Relaxed surfaces of GdAl3In12F24 (Fmmm)

Miller indices refer to the conventional cell with roughly a = 11.3 Å, b = 14.6 Å, c = 18.3 Å. A slab's termination, or an adsorbate's site, needn't be the most stable one. Unless it was free, the lattice is the bulk crystal's, which may come from another functional.

A (101) slab (9 Al, 72 F, 3 Gd and 36 In atoms, net moment 21 μB), relaxed in r2SCAN with the first 44 atoms held:
120
Lattice="10.8506 0 0 0 14.5218 0 0 0 30.0005" pbc="T T F"
In 3.816 0 12.508
In 9.33 3.63 12.564
In 3.993 7.261 12.619
In 9.33 10.891 12.564
In 0.266 7.261 13.341
In 5.436 3.513 13.519
F 8.718 5.88 13.543
F 8.718 8.641 13.543
In 5.436 11.008 13.519
In 10.814 0 13.827
F 3.114 2.4 13.835
F 3.11 4.861 13.833
F 5.935 7.261 13.831
F 3.11 9.661 13.833
F 3.114 12.122 13.835
F 8.512 1.23 13.874
F 8.512 13.292 13.874
F 6.29 0 14.052
F 0.866 3.63 14.053
F 0.866 10.891 14.053
Al 7.809 0 15
Al 2.384 3.63 15
Gd 7.809 7.261 15
Al 2.384 10.891 15
F 9.328 0 15.948
F 3.902 3.63 15.948
F 3.902 10.891 15.948
F 7.106 1.23 16.127
F 7.106 13.292 16.127
In 4.804 0 16.174
F 1.654 2.4 16.165
F 1.658 4.861 16.168
F 9.683 7.261 16.17
F 1.658 9.661 16.168
F 1.654 12.122 16.165
In 10.182 3.513 16.481
F 6.9 5.88 16.457
F 6.9 8.641 16.457
In 10.182 11.008 16.481
In 4.501 7.261 16.659
In 6.288 3.63 17.437
In 0.775 7.261 17.382
In 6.288 10.891 17.437
In 0.951 0 17.492
In 7.065 0.07 7.722
In 2.313 3.302 7.929
In 1.884 7.22 8
In 3.288 14.022 8.412
In 7.724 10.726 8.523
F 1.137 13.312 8.519
In 8.241 3.658 8.602
F 10.521 7.27 8.644
F 0.839 1.933 8.91
F 6.002 4.167 8.882
F 5.498 10.43 8.903
F 8.974 0.106 9.03
F 6.209 1.609 9.22
F 0.885 5.136 9.19
F 6.401 12.745 9.254
F 3.901 2.76 9.581
F 3.851 12.261 9.824
Gd 0.132 0.1 9.967
F 9.223 5.516 10.084
Al 10.841 6.363 10.149
Al 5.56 3.026 10.188
F 1.533 7.312 10.299
Al 5.426 11.569 10.278
F 2.368 0.104 10.502
F 7.315 3.257 10.759
F 7.053 10.852 10.78
In 7.704 7.027 11.219
F 9.98 7.628 11.202
F 4.999 4.315 11.34
F 4.558 10.408 11.404
F 5.322 1.861 11.613
F 10.592 13.136 11.571
In 7.434 0.134 11.728
F 10.69 1.44 11.743
In 1.976 3.374 11.722
F 0.349 5.523 11.722
In 2.073 10.887 11.707
F 5.541 12.693 11.711
In 8.184 0.134 18.272
F 4.928 1.44 18.257
In 2.792 3.374 18.278
F 4.419 5.523 18.278
In 2.694 10.887 18.294
F 10.077 12.693 18.29
F 10.296 1.861 18.388
F 5.026 13.136 18.43
F 0.21 10.408 18.596
F 10.619 4.315 18.66
In 7.915 7.027 18.782
F 5.638 7.628 18.798
F 8.303 3.257 19.242
F 8.565 10.852 19.22
F 2.4 0.104 19.499
F 3.235 7.312 19.702
Al 10.193 11.569 19.722
Al 10.059 3.026 19.813
F 6.395 5.516 19.916
Al 4.777 6.363 19.852
Gd 4.636 0.1 20.033
F 0.916 12.261 20.177
F 0.867 2.76 20.419
F 9.217 12.745 20.747
F 9.409 1.609 20.78
F 3.883 5.136 20.81
F 6.645 0.106 20.971
F 3.929 1.933 21.091
F 9.616 4.167 21.119
F 10.12 10.43 21.098
In 7.377 3.658 21.399
F 5.097 7.27 21.357
In 7.894 10.726 21.477
F 3.63 13.312 21.481
In 1.48 14.022 21.589
In 2.883 7.22 22
In 2.455 3.302 22.071
In 8.554 0.07 22.278

A (101) slab (9 Al, 72 F, 3 Gd and 36 In atoms, net moment 21 μB), relaxed in r2SCAN with the first 44 atoms held:
120
Lattice="10.8506 0 0 0 14.5218 0 0 0 30.1107" pbc="T T F"
In 6.288 3.63 12.619
In 0.775 7.261 12.564
In 6.288 10.891 12.619
In 0.951 0 12.674
In 8.075 0 13.396
F 5.677 1.38 13.599
In 2.395 3.747 13.574
In 2.395 10.774 13.574
F 5.677 13.141 13.599
F 2.894 0 13.886
F 0.068 2.4 13.888
F 0.072 4.861 13.89
F 5.471 6.031 13.929
In 7.772 7.261 13.882
F 5.471 8.491 13.929
F 0.072 9.661 13.89
F 0.068 12.122 13.888
F 8.675 3.63 14.108
F 3.248 7.261 14.107
F 8.675 10.891 14.108
Gd 4.768 0 15.055
Al 10.193 3.63 15.055
Al 4.768 7.261 15.055
Al 10.193 10.891 15.055
F 0.861 3.63 16.003
F 6.287 7.261 16.004
F 0.861 10.891 16.003
F 6.641 0 16.225
F 9.467 2.4 16.223
F 9.463 4.861 16.221
F 4.065 6.031 16.182
In 1.763 7.261 16.229
F 4.065 8.491 16.182
F 9.463 9.661 16.221
F 9.467 12.122 16.223
F 3.859 1.38 16.512
In 7.141 3.747 16.536
In 7.141 10.774 16.536
F 3.859 13.141 16.512
In 1.46 0 16.714
In 8.584 0 17.437
In 3.247 3.63 17.492
In 8.761 7.261 17.547
In 3.247 10.891 17.492
In 4.783 13.538 7.724
In 10.095 11.23 7.949
In 4.137 3.677 8.333
F 7.981 6.234 8.43
In 9.647 4.659 8.477
In 10.652 0.235 8.638
In 5.36 10.487 8.725
F 8.305 0.387 8.757
F 1.907 3.917 8.936
F 9.24 9.368 9.03
F 3.099 10.161 8.984
F 8.417 12.337 9.2
F 3.264 12.749 9.278
F 3.128 1.767 9.358
F 0.961 11.556 9.627
F 6.195 13.595 9.581
F 6.305 8.784 9.871
Gd 8.294 7.692 10.034
Al 7.929 13.816 10.117
F 0.595 2.021 10.182
F 9.918 6.099 10.204
Al 2.615 11.322 10.255
Al 2.162 2.893 10.389
F 9.668 14.033 10.629
F 3.722 3.829 10.654
F 4.407 11.123 10.835
F 7.417 0.663 11.221
In 4.41 14.392 11.307
F 2.059 10.007 11.396
F 1.261 4.069 11.496
F 7.642 12.767 11.618
F 6.965 6.813 11.667
F 2.363 12.466 11.662
In 9.85 3.304 11.769
In 4.595 7.387 11.757
F 9.443 8.267 11.842
In 9.902 10.994 11.765
F 2.499 1.952 11.896
F 7.036 1.952 18.214
In 10.536 3.304 18.342
F 0.092 8.267 18.268
In 10.484 10.994 18.346
F 2.571 6.813 18.443
In 4.941 7.387 18.354
F 7.172 12.466 18.449
F 1.894 12.767 18.493
F 8.274 4.069 18.614
F 7.476 10.007 18.715
In 5.125 14.392 18.803
F 2.119 0.663 18.89
F 5.128 11.123 19.276
F 5.814 3.829 19.457
F 10.718 14.033 19.481
Al 7.373 2.893 19.721
F 8.94 2.021 19.928
F 10.468 6.099 19.907
Al 6.921 11.322 19.856
Al 1.606 13.816 19.993
Gd 1.241 7.692 20.077
F 3.231 8.784 20.24
F 8.575 11.556 20.484
F 3.341 13.595 20.53
F 6.407 1.767 20.753
F 6.272 12.749 20.833
F 1.118 12.337 20.91
F 0.295 9.368 21.08
F 6.437 10.161 21.127
F 7.628 3.917 21.174
F 1.231 0.387 21.354
In 4.175 10.487 21.386
In 9.734 0.235 21.472
In 10.739 4.659 21.634
F 1.554 6.234 21.681
In 5.398 3.677 21.778
In 10.291 11.23 22.161
In 4.753 13.538 22.387

A (011) slab (6 Al, 48 F, 2 Gd and 24 In atoms, net moment 14 μB), relaxed in r2SCAN with the first 36 atoms held:
80
Lattice="11.4894 0 0 0 11.7241 0 0 0 26.7817" pbc="T T F"
F 4.417 1.969 11.506
F 7.072 1.969 11.506
F 1.498 7.832 11.508
F 4.247 7.829 11.505
F 7.242 7.829 11.505
F 9.992 7.832 11.508
F 1.717 1.876 11.624
F 9.772 1.876 11.624
F 5.745 4.137 11.65
F 2.872 9.998 11.649
F 8.617 9.998 11.649
In 5.745 10.082 11.567
In 3.159 4.244 11.734
In 8.331 4.244 11.734
In 0 9.938 11.75
F 0 4.465 11.908
In 0 6.263 13.326
In 2.872 0.482 13.391
In 8.617 0.482 13.391
In 5.745 6.426 13.455
F 5.745 8.224 14.873
In 5.745 2.751 15.031
In 2.586 8.444 15.047
In 8.903 8.444 15.047
F 2.872 2.691 15.133
F 8.617 2.691 15.133
F 0 8.552 15.132
In 0 2.606 15.215
F 4.027 10.813 15.157
F 7.462 10.813 15.157
F 1.498 4.859 15.277
F 4.247 4.856 15.274
F 7.242 4.856 15.274
F 9.992 4.859 15.277
F 1.328 10.719 15.276
F 10.162 10.719 15.276
In 8.435 5.098 8.113
In 0.04 10.487 8.062
In 3.387 1.237 9.327
F 11.368 0.728 9.372
F 5.764 1.29 9.438
In 0.631 6.317 9.357
F 8.622 7.108 9.446
In 5.539 7.217 9.405
F 9.905 3.93 9.484
F 2.844 7.175 9.466
F 4.418 3.431 9.57
F 7.089 3.623 9.597
F 1.495 4.051 9.595
F 4.246 9.321 9.595
F 1.524 9.449 9.585
F 7.316 9.396 9.597
F 9.944 9.47 9.582
In 8.232 0.189 9.72
Al 5.793 2.74 10.523
Gd 11.475 2.663 10.496
Al 8.642 8.523 10.548
Al 2.854 8.614 10.56
Al 8.598 4.075 16.221
Al 2.898 4.166 16.234
Al 0.048 9.948 16.259
Gd 5.731 10.025 16.286
In 2.487 0.776 17.062
F 4.199 3.219 17.199
F 7.269 3.24 17.196
F 1.571 3.292 17.185
F 9.99 3.367 17.187
F 7.24 8.638 17.187
F 1.345 9.066 17.185
F 10.162 9.258 17.212
F 8.589 5.513 17.315
F 2.877 5.581 17.335
F 4.161 8.758 17.298
F 0.019 11.398 17.343
F 5.624 0.237 17.41
In 11.283 5.471 17.377
In 6.376 6.372 17.425
In 9.131 11.452 17.455
In 5.785 2.202 18.719
In 2.69 7.591 18.669

A (112) slab (12 Al, 96 F, 4 Gd and 48 In atoms, net moment 28 μB), relaxed in r2SCAN with the first 64 atoms held:
160
Lattice="9.2586 0 0 4.2596 25.762 0 0 0 28.1875" pbc="T T F"
F 1.416 3.77 12.134
In 1.605 6.537 12.062
In 2.939 12.784 12.085
In 4.885 25.563 12.189
F 2.811 10.086 12.257
F 3.906 16.502 12.285
F 4.941 22.97 12.26
In 4.09 19.104 12.383
In 11.388 22.674 12.411
Gd 3.564 3.427 12.484
In 8.194 3.427 12.484
Al 4.629 9.867 12.484
Al 5.694 16.308 12.484
In 10.324 16.308 12.484
Al 6.759 22.748 12.484
In 9.259 9.942 12.557
In 7.299 13.511 12.585
F 6.447 9.646 12.707
F 7.482 16.113 12.683
F 8.577 22.53 12.71
F 5.712 3.084 12.834
In 6.503 7.052 12.779
In 5.524 0.316 12.906
In 8.45 19.832 12.883
F 4.629 11.146 13.736
F 5.694 17.588 13.737
F 6.759 24.027 13.736
F 4.518 8.581 13.801
F 5.554 15.046 13.773
F 6.647 21.459 13.798
F 3.564 5.005 14.029
F 3.547 1.886 14.058
F 9.276 14.698 14.129
F 9.259 11.578 14.159
F 7.269 1.537 14.414
F 8.305 8.003 14.386
F 10.435 20.887 14.389
F 8.194 5.437 14.452
F 10.324 18.318 14.452
F 11.388 24.758 14.451
In 7.299 16.267 15.282
In 8.633 22.514 15.305
In 6.32 9.531 15.408
F 7.111 13.499 15.353
F 5.341 0.47 15.505
F 6.376 6.938 15.48
F 8.506 19.816 15.477
In 5.524 3.072 15.603
In 3.564 6.642 15.631
In 2.5 0.275 15.703
Al 7.129 0.275 15.703
Al 8.194 6.716 15.703
In 4.629 13.156 15.703
Gd 9.259 13.156 15.703
Al 10.324 19.597 15.703
In 5.694 19.671 15.776
In 12.993 23.241 15.804
F 8.917 0.081 15.902
F 10.012 6.497 15.93
F 12.141 19.375 15.927
In 2.939 16.782 15.999
In 9.884 3.799 16.102
In 1.96 10.046 16.125
F 2.148 12.813 16.054
F 11.341 20.936 7.782
F 8.623 6.762 7.927
F 7.68 0.209 7.981
In 9.877 22.63 7.979
F 9.703 13.411 8.156
In 6.485 2.17 8.431
In 7.729 8.837 8.468
In 8.832 15.579 8.684
F 10.288 17.546 8.89
F 9.592 10.928 9.158
In 5.85 11.981 9.166
F 11.663 23.665 9.225
F 8.273 4.481 9.279
In 4.94 16.44 9.312
In 4.623 22.532 9.321
In 1.067 3.337 9.416
In 4.489 6.759 9.527
Gd 11.172 19.463 9.456
In 7.639 25.682 9.548
F 1.171 5.713 9.638
Al 8.663 6.2 9.62
In 2.381 9.876 9.609
In 7.074 19.868 9.608
F 9.261 20.712 9.575
Al 9.719 12.64 9.745
F 3.894 18.517 9.658
Al 11.928 25.42 9.674
F 10.139 25.752 9.71
F 6.933 6.757 9.759
F 2.303 12.377 9.773
F 4.441 25.053 9.789
F 7.894 12.716 9.865
F 9.169 7.939 10.006
F 7.93 1.42 10.123
F 9.833 14.353 10.419
F 12.346 21.203 10.417
F 3.473 1.768 10.974
F 3.913 5.079 11.001
F 4.627 8.582 11.203
F 4.859 11.169 11.177
F 5.69 15.033 11.184
F 5.932 17.544 11.159
F 6.729 21.454 11.215
F 6.993 24.039 11.204
F 8.694 5.867 11.413
F 11.887 24.983 11.446
F 9.819 12.058 11.468
F 10.953 18.995 11.574
F 6.129 23.35 16.614
F 3.004 4.526 16.72
F 5.196 17.362 16.741
F 4.129 10.716 16.775
F 7.133 1.55 17.003
F 7.964 5.414 17.011
F 8.196 8.001 16.984
F 10.09 18.306 16.984
F 10.353 20.891 16.973
F 11.151 24.801 17.028
F 8.91 11.504 17.187
F 9.35 14.816 17.213
F 2.99 2.23 17.768
F 4.737 21.142 17.771
F 4.893 15.163 18.065
F 3.654 8.644 18.181
F 4.93 3.868 18.322
Al 3.104 3.944 18.442
F 1.262 4.206 18.414
F 5.89 9.826 18.429
F 3.383 17.292 18.399
F 2.394 10.87 18.55
F 6.943 16.593 18.477
Al 5.155 16.925 18.514
F 13.189 23.828 18.529
In 1.183 6.707 18.578
Al 4.16 10.383 18.568
In 9.443 16.663 18.64
F 7.822 21.633 18.612
In 10.009 22.477 18.58
In 8.334 9.824 18.661
Gd 5.91 22.882 18.731
In 2.497 13.247 18.772
In 7.883 0.143 18.875
F 4.55 12.103 18.908
In 12.459 19.814 18.866
In 6.973 4.602 19.021
F 3.231 5.655 19.03
F 5.42 18.68 18.963
F 6.795 24.799 19.297
In 3.991 1.004 19.503
In 5.094 7.746 19.719
In 6.338 14.413 19.757
F 3.12 3.172 20.032
F 5.143 16.374 20.206
In 7.206 19.715 20.208
F 4.2 9.821 20.261
F 5.742 21.409 20.405

A (010) slab (6 Al, 48 F, 2 Gd and 24 In atoms, net moment 14 μB), relaxed in r2SCAN with the first 32 atoms held:
80
Lattice="10.8506 0 0 -4.7677 9.747 0 0 0 28.882" pbc="T T F"
Al 0 0 12.551
F 9.331 0.948 12.551
In 3.005 1.173 12.551
In 6.858 2.492 12.551
In -0.266 3.215 12.551
F 4.915 3.704 12.551
Gd 3.041 4.874 12.551
F 1.168 6.043 12.551
In 6.349 6.532 12.551
In -0.775 7.255 12.551
In 3.078 8.574 12.551
F -3.248 8.799 12.551
F 0.703 1.126 13.78
F 5.38 8.621 13.78
F 2.132 3.417 13.931
F 3.951 6.33 13.931
F 6.155 1.165 14.951
F 7.741 3.706 14.951
F -1.658 6.041 14.951
F -0.072 8.582 14.951
In 8.478 1.481 16.064
In -2.395 8.266 16.064
Al 5.425 0 16.181
F 3.907 0.947 16.181
In 1.521 2.437 16.181
F -0.866 3.926 16.181
Al -2.384 4.874 16.181
F 6.949 5.821 16.181
In 4.562 7.31 16.181
F 2.176 8.8 16.181
In 5.414 3.393 16.298
In 0.668 6.354 16.298
F 6.305 1.075 8.056
F 7.887 3.611 8.056
F -1.804 6.136 8.056
F -0.222 8.672 8.056
In 5.484 3.349 8.154
In 0.599 6.398 8.154
In 1.458 2.336 9.132
In 4.625 7.411 9.132
In 8.477 1.481 9.206
In -2.394 8.266 9.206
Al 5.425 0 9.295
F 4.083 1.202 9.271
F -0.715 4.196 9.271
Al -2.384 4.874 9.295
F 6.798 5.551 9.271
F 1.999 8.545 9.271
F 6.357 0.982 10.518
F 7.994 3.605 10.518
F -1.911 6.142 10.518
F -0.274 8.765 10.518
F 2.172 3.48 10.992
F 3.911 6.267 10.992
F 0.703 1.127 11.274
F 5.38 8.62 11.274
F 6.156 1.157 17.472
F 7.749 3.709 17.472
F -1.666 6.038 17.472
F -0.073 8.59 17.472
F 2.367 3.793 17.915
F 3.716 5.954 17.915
F 1.049 1.68 18.752
F 5.034 8.067 18.752
Al 3.041 4.874 19.139
F 9.057 1.12 19.245
F 4.565 3.922 19.226
F 1.518 5.825 19.226
F -2.974 8.627 19.245
In 7.079 2.354 19.5
In -0.996 7.393 19.5
Gd 0 0 19.883
In 3.203 1.631 19.979
In 0.058 3.594 19.979
In 6.025 6.153 19.979
In 2.88 8.116 19.979
F 2.345 3.758 20.44
F 3.738 5.989 20.44
F 0.885 1.418 21.294
F 5.198 8.329 21.294
